Relaxed structures: Pnma CsPbBr3(010) on P213 ZrOS(100)

1 cell of CsPbBr3(010) on 2 of ZrOS(100), with [100] along [011]; the film is strained by +1.7% and −4.2% in the plane and +0.8% along its normal. The learned potential PET-MAD placed the film on the substrate, for up to three pairs of terminations. DFT then relaxed up to 6 Å on each side of the interface, with the rest of the substrate held and the rest of the film rigid, and the same atoms of each slab alone.

The interface (24 Br, 8 Cs, 28 O, 8 Pb, 28 S and 28 Zr atoms), relaxed in r2SCAN+rVV10:
124
Lattice="5.708 5.708 0 -5.708 5.708 0 0 0 56" pbc="T T F"
O -4.871 6.284 7.262
O 0.837 6.284 7.262
Zr -0.854 1.415 7.431
S -2.281 5.129 7.361
S 3.427 5.129 7.361
Zr -0.854 7.123 7.431
S 0.43 3.29 8.368
O -2.413 8.038 8.411
O 3.295 8.038 8.411
S 0.43 8.998 8.368
Zr -3.823 6.669 8.901
Zr 1.885 6.669 8.901
Zr -1.813 3.849 9.675
Zr -1.813 9.557 9.675
S -0.495 0.503 10.125
S -0.495 6.211 10.125
O -3.371 5.128 10.2
O 2.337 5.128 10.2
S -3.315 8.073 11.221
S 2.393 8.073 11.221
O -0.539 3.416 11.27
O -0.539 9.124 11.27
Zr -4.658 4.66 11.738
Zr 1.05 4.66 11.738
Zr -1.022 1.832 12.527
Zr -1.022 7.54 12.527
O 0.54 0.54 13.009
O 0.54 6.248 13.009
S -2.381 5.235 13.076
S 3.327 5.235 13.076
S 0.473 3.327 14.022
S 0.473 9.035 14.022
O -2.314 2.314 14.089
O -2.314 8.022 14.089
Zr -3.876 6.73 14.572
Zr 1.832 6.73 14.572
Zr -1.832 3.876 15.381
Zr 3.876 3.876 15.381
S -0.473 0.473 15.93
O -3.394 5.168 15.863
O 2.314 5.168 15.863
S -0.473 6.181 15.93
S 2.381 2.381 16.876
O -0.54 3.394 16.943
S 2.381 8.089 16.876
O -0.54 9.102 16.943
Zr -4.686 4.686 17.426
Zr 1.022 4.686 17.426
Zr -1.022 1.832 18.235
Zr -1.022 7.54 18.235
O 0.54 0.54 18.717
O 0.54 6.248 18.717
S -2.381 5.235 18.785
S 3.327 5.235 18.785
S 0.473 3.327 19.73
S 0.473 9.035 19.73
O -2.314 2.314 19.797
O -2.314 8.022 19.797
Zr -3.876 6.73 20.28
Zr 1.832 6.73 20.28
Zr -1.822 3.872 21.099
Zr 3.863 3.885 21.083
S -0.485 0.487 21.625
O -3.381 5.169 21.569
O 2.31 5.175 21.586
S -0.474 6.183 21.645
S 2.356 2.381 22.569
S 2.362 8.085 22.596
O -0.566 9.125 22.634
O -0.553 3.415 22.669
Zr -4.696 4.702 23.107
Zr 1.023 4.712 23.167
Zr -1.063 7.549 23.918
Zr -1.053 1.83 23.961
O 0.475 0.507 24.434
O 0.456 6.24 24.519
S -2.437 5.196 24.584
S 3.257 5.255 24.607
S 0.589 3.277 25.344
S 0.541 9.056 25.33
O -2.271 8.007 25.467
O -2.223 2.254 25.6
Zr -3.821 6.845 25.821
Zr 1.845 6.934 25.886
Pb -1.44 9.545 27.179
Pb -1.398 3.77 27.286
Br -0.11 0.86 27.747
Br 1.547 5.171 27.896
Br -2.318 6.628 28.187
Br 1.619 8.547 28.325
Br -1.029 3.533 30.691
Br -1.62 9.741 30.728
Cs -4.501 6.27 31.041
Cs 1.149 6.367 31.116
Br -1.956 6.727 33.349
Br 1.579 8.902 33.34
Pb -1.28 9.581 33.75
Pb -1.277 3.873 33.75
Br -0.594 1.015 34.151
Br 1.568 4.562 34.15
Br -1.63 4.252 36.713
Cs 2.045 6.996 36.711
Cs -3.856 7.192 36.712
Br -0.872 9.243 36.712
Br -0.596 1.014 39.275
Br 1.571 4.557 39.269
Pb -1.276 3.87 39.676
Pb -1.28 9.579 39.677
Br -1.954 6.725 40.078
Br 1.579 8.901 40.08
Br -0.923 3.489 42.639
Br 4.026 4.212 42.639
Cs -4.406 6.262 42.638
Cs 1.106 6.459 42.638
Br -1.999 6.741 45.259
Br 1.584 8.867 45.254
Pb -1.273 3.903 45.687
Pb -1.257 9.599 45.69
Br -0.57 1.038 45.99
Br 1.585 4.583 45.994
Cs -3.773 7.044 48.411
Cs 1.887 7.088 48.407
Br -1.474 4.165 48.632
Br -0.995 9.404 48.635

The strained slab of Pnma CsPbBr3(010) alone (24 Br, 8 Cs and 8 Pb atoms), relaxed in r2SCAN+rVV10:
40
Lattice="5.708 5.708 0 -5.708 5.708 0 0 0 34.56" pbc="T T F"
Br -0.585 0.925 6.772
Br 1.435 4.609 6.767
Pb -1.366 3.744 7.041
Pb -1.456 9.544 7.041
Br -1.866 6.639 7.611
Br 1.442 9.034 7.603
Br -1.032 3.398 9.884
Br 3.913 4.165 9.887
Cs -4.464 6.241 9.937
Cs 1.053 6.436 9.933
Br -2.02 6.708 12.507
Br 1.515 8.883 12.498
Pb -1.341 3.854 12.908
Pb -1.344 9.562 12.908
Br -0.658 0.996 13.309
Br 1.504 4.543 13.308
Br -1.694 4.233 15.871
Cs 1.982 6.977 15.869
Cs -3.919 7.173 15.87
Br -0.936 9.224 15.87
Br -0.66 0.995 18.433
Br 1.507 4.538 18.427
Pb -1.34 3.851 18.834
Pb -1.343 9.561 18.835
Br -2.018 6.706 19.236
Br 1.516 8.882 19.238
Br -0.987 3.47 21.797
Br 3.963 4.193 21.797
Cs -4.47 6.243 21.796
Cs 1.042 6.441 21.796
Br -2.063 6.722 24.417
Br 1.52 8.848 24.412
Pb -1.337 3.884 24.845
Pb -1.321 9.58 24.848
Br -0.634 1.02 25.148
Br 1.521 4.564 25.152
Cs -3.837 7.025 27.569
Cs 1.823 7.069 27.566
Br -1.538 4.146 27.79
Br -1.059 9.386 27.793

The interface (24 Br, 8 Cs, 28 O, 8 Pb, 28 S and 28 Zr atoms), relaxed in r2SCAN+rVV10:
124
Lattice="5.708 5.708 0 -5.708 5.708 0 0 0 56" pbc="T T F"
S -3.13 8.063 6.913
S 2.578 8.063 6.913
O -0.296 3.293 7.071
O -0.296 9.001 7.071
Zr 1.189 4.28 7.756
Zr 1.189 9.988 7.756
Zr -1.046 1.896 8.304
Zr -1.046 7.604 8.304
O -5.16 6.179 8.575
O 0.548 6.179 8.575
S -2.275 5.222 8.827
S 3.433 5.222 8.827
O -2.269 2.306 9.925
S 0.511 3.268 9.915
O -2.269 8.014 9.925
S 0.511 8.976 9.915
Zr -3.879 6.698 10.21
Zr 1.829 6.698 10.21
Zr -1.859 3.899 11.187
Zr 3.849 3.899 11.187
O -3.409 5.192 11.591
O 2.299 5.192 11.591
S -0.448 0.463 11.665
S -0.448 6.171 11.665
S 2.381 2.381 12.633
S 2.381 8.089 12.633
O -0.54 3.394 12.7
O -0.54 9.102 12.7
Zr -4.686 4.686 13.183
Zr 1.022 4.686 13.183
Zr -1.022 1.832 13.992
Zr -1.022 7.54 13.992
O 0.54 0.54 14.474
S -2.381 5.235 14.541
S 3.327 5.235 14.541
O 0.54 6.248 14.474
S 0.473 3.327 15.487
S 0.473 9.035 15.487
O -2.314 2.314 15.554
O -2.314 8.022 15.554
Zr -3.876 6.73 16.037
Zr 1.832 6.73 16.037
Zr -1.832 3.876 16.846
Zr 3.876 3.876 16.846
O -3.394 5.168 17.328
O 2.314 5.168 17.328
S -0.473 0.473 17.395
S -0.473 6.181 17.395
S 2.381 2.381 18.341
S 2.381 8.089 18.341
O -0.54 3.394 18.408
O -0.54 9.102 18.408
Zr -4.686 4.686 18.891
Zr 1.022 4.686 18.891
Zr -1.022 1.832 19.7
Zr -1.022 7.54 19.7
O 0.54 0.54 20.182
S -2.381 5.235 20.249
S 3.327 5.235 20.249
O 0.54 6.248 20.182
S 0.465 3.325 21.189
S 0.454 9.028 21.225
O -2.311 2.315 21.274
O -2.307 8.041 21.29
Zr 1.84 6.728 21.734
Zr -3.864 6.756 21.707
Zr -1.819 3.86 22.592
Zr -1.842 9.545 22.659
O -3.413 5.168 22.943
O 2.28 5.14 23
S -0.503 6.162 23.027
S 5.211 6.153 23.026
S 2.295 2.361 24.085
O -0.537 3.352 24.146
S 2.354 8.075 24.072
O -0.568 9.051 24.308
Zr -4.657 4.68 24.499
Zr 0.989 4.762 24.599
Zr -1.02 1.598 25.259
Zr -1.189 7.274 25.343
S -2.524 5.147 25.876
S 3.168 5.376 25.907
O -5.38 5.986 25.859
O 0.342 6.207 25.858
Br 0.225 3.193 27.164
Br -1.631 8.125 27.799
Pb -4.076 6.108 28.007
Pb 1.779 6.071 28.17
Br 1.967 8.902 28.672
Br 4.486 5.945 29.193
Br -3.64 6.558 31.142
Br 1.182 5.796 31.214
Cs -1.033 3.04 31.315
Cs -0.793 8.825 31.344
Br 4.405 5.606 33.745
Br 2.232 9.139 33.754
Pb -4.152 6.285 34.156
Pb 1.553 6.285 34.156
Br 0.87 3.427 34.556
Br -1.292 6.974 34.556
Cs -1.576 3.896 37.118
Br -4.56 5.947 37.118
Br 1.906 6.664 37.119
Cs -1.769 9.408 37.117
Br 0.872 3.426 39.68
Br -1.295 6.969 39.675
Pb -4.152 6.283 40.083
Pb 1.552 6.282 40.082
Br 4.404 5.605 40.486
Br 2.23 9.137 40.484
Cs -1.026 2.966 43.044
Br 1.199 5.901 43.045
Br -3.751 6.624 43.045
Cs -0.83 8.871 43.043
Br -3.433 3.445 45.665
Br 4.4 5.571 45.659
Pb -4.175 6.303 46.096
Pb 1.549 6.315 46.093
Br 0.846 3.451 46.396
Br -1.309 6.995 46.4
Cs -1.659 3.748 48.817
Cs -1.611 9.5 48.813
Br -4.437 6.109 49.04
Br 1.75 6.577 49.038

The interface (24 Br, 8 Cs, 28 O, 8 Pb, 28 S and 28 Zr atoms), relaxed in r2SCAN+rVV10:
124
Lattice="5.708 5.708 0 -5.708 5.708 0 0 0 56" pbc="T T F"
O -4.871 6.284 7.058
O 0.837 6.284 7.058
Zr -0.854 1.415 7.226
S -2.281 5.129 7.156
S 3.427 5.129 7.156
Zr -0.854 7.123 7.226
S 0.43 3.29 8.163
O -2.413 8.038 8.207
O 3.295 8.038 8.207
S 0.43 8.998 8.163
Zr -3.823 6.669 8.696
Zr 1.885 6.669 8.696
Zr -1.813 3.849 9.471
Zr -1.813 9.557 9.471
S -0.495 0.503 9.921
S -0.495 6.211 9.921
O -3.371 5.128 9.996
O 2.337 5.128 9.996
S -3.315 8.073 11.017
S 2.393 8.073 11.017
O -0.539 3.416 11.065
O -0.539 9.124 11.065
Zr -4.658 4.66 11.534
Zr 1.05 4.66 11.534
Zr -1.022 1.832 12.322
Zr -1.022 7.54 12.322
O 0.54 0.54 12.804
O 0.54 6.248 12.804
S -2.381 5.235 12.872
S 3.327 5.235 12.872
S 0.473 3.327 13.818
S 0.473 9.035 13.818
O -2.314 2.314 13.885
O -2.314 8.022 13.885
Zr -3.876 6.73 14.367
Zr 1.832 6.73 14.367
Zr -1.832 3.876 15.176
Zr 3.876 3.876 15.176
S -0.473 0.473 15.726
O -3.394 5.168 15.659
O 2.314 5.168 15.659
S -0.473 6.181 15.726
S 2.381 2.381 16.672
O -0.54 3.394 16.739
S 2.381 8.089 16.672
O -0.54 9.102 16.739
Zr -4.686 4.686 17.221
Zr 1.022 4.686 17.221
Zr -1.022 1.832 18.03
Zr -1.022 7.54 18.03
O 0.54 0.54 18.512
O 0.54 6.248 18.512
S -2.381 5.235 18.58
S 3.327 5.235 18.58
S 0.473 3.327 19.526
S 0.473 9.035 19.526
O -2.314 2.314 19.593
O -2.314 8.022 19.593
Zr -3.876 6.73 20.075
Zr 1.832 6.73 20.075
Zr -1.814 3.884 20.883
Zr -1.815 9.589 20.884
O -3.393 5.149 21.339
O 2.315 5.15 21.341
S -0.474 0.48 21.405
S -0.474 6.19 21.407
O -0.533 3.418 22.448
S -3.338 8.072 22.42
S 2.371 8.069 22.424
O -0.537 9.119 22.449
Zr -4.679 4.696 22.912
Zr 1.033 4.703 22.916
Zr -1.019 1.876 23.749
Zr -1.035 7.58 23.76
O 0.438 0.52 24.198
O 0.431 6.229 24.203
S -2.438 5.232 24.281
S 3.276 5.237 24.283
S 0.622 3.371 25.233
S 0.598 9.09 25.23
O -2.109 2.244 25.394
Zr -3.791 6.96 25.397
Zr 1.931 6.994 25.366
O -2.12 7.917 25.422
Cs -1.59 3.947 27.684
Cs -1.612 9.63 27.694
Br -4.423 6.302 27.92
Br 1.434 6.437 27.928
Br -1.351 7.346 30.633
Br 0.634 3.62 30.662
Pb 1.472 6.443 30.992
Pb -4.157 6.533 30.976
Br -3.535 3.624 31.264
Br 4.357 5.806 31.269
Cs -1.124 3.196 33.903
Br 1.123 6.113 33.904
Br -3.868 6.871 33.905
Cs -0.928 9.097 33.904
Br -3.563 3.671 36.461
Br 4.31 5.837 36.466
Pb -4.25 6.518 36.868
Pb 1.459 6.521 36.869
Br 0.781 3.662 37.272
Br -1.395 7.196 37.27
Cs 3.85 3.939 39.83
Cs -1.661 4.136 39.83
Br -4.631 6.164 39.831
Br 1.8 6.923 39.831
Br 0.781 3.663 42.385
Br -1.393 7.197 42.394
Pb -4.247 6.519 42.795
Pb 1.461 6.521 42.795
Br -3.558 3.673 43.195
Br 4.311 5.836 43.195
Cs -1.119 3.196 45.765
Br 1.157 6.063 45.807
Br -3.795 6.833 45.808
Cs -0.924 9.1 45.763
Br 4.388 5.984 48.099
Br 1.991 9.311 48.09
Pb 1.483 6.415 48.652
Pb -4.132 6.507 48.66
Br 0.714 3.601 48.927
Br -1.321 7.277 48.929

The strained slab of Pnma CsPbBr3(010) alone (24 Br, 8 Cs and 8 Pb atoms), relaxed in r2SCAN+rVV10:
40
Lattice="5.708 5.708 0 -5.708 5.708 0 0 0 34.56" pbc="T T F"
Br -4.51 6.293 6.779
Br 1.632 6.753 6.774
Cs -1.756 3.901 7.039
Cs -1.677 9.692 7.041
Br 0.751 3.652 9.444
Br -1.412 7.207 9.47
Pb -4.272 6.511 9.738
Pb 1.435 6.513 9.735
Br 4.299 5.801 10.145
Br -3.558 3.653 10.158
Cs -1.13 3.187 12.765
Br 1.117 6.105 12.766
Br -3.874 6.863 12.767
Cs -0.934 9.088 12.766
Br -3.569 3.662 15.323
Br 4.304 5.829 15.328
Pb -4.256 6.509 15.73
Pb 1.454 6.512 15.731
Br 0.775 3.653 16.134
Br -1.401 7.187 16.132
Cs 3.845 3.93 18.692
Cs -1.666 4.127 18.692
Br -4.637 6.156 18.693
Br 1.794 6.914 18.693
Br 0.776 3.654 21.247
Br -1.398 7.189 21.256
Pb -4.253 6.51 21.657
Pb 1.455 6.513 21.657
Br -3.563 3.665 22.057
Br 4.305 5.827 22.057
Cs -1.125 3.188 24.627
Cs -0.929 9.092 24.625
Br 1.151 6.055 24.669
Br -3.801 6.825 24.67
Br 4.383 5.976 26.961
Br 1.986 9.302 26.952
Pb 1.477 6.406 27.514
Pb -4.138 6.499 27.522
Br 0.709 3.592 27.789
Br -1.326 7.268 27.791
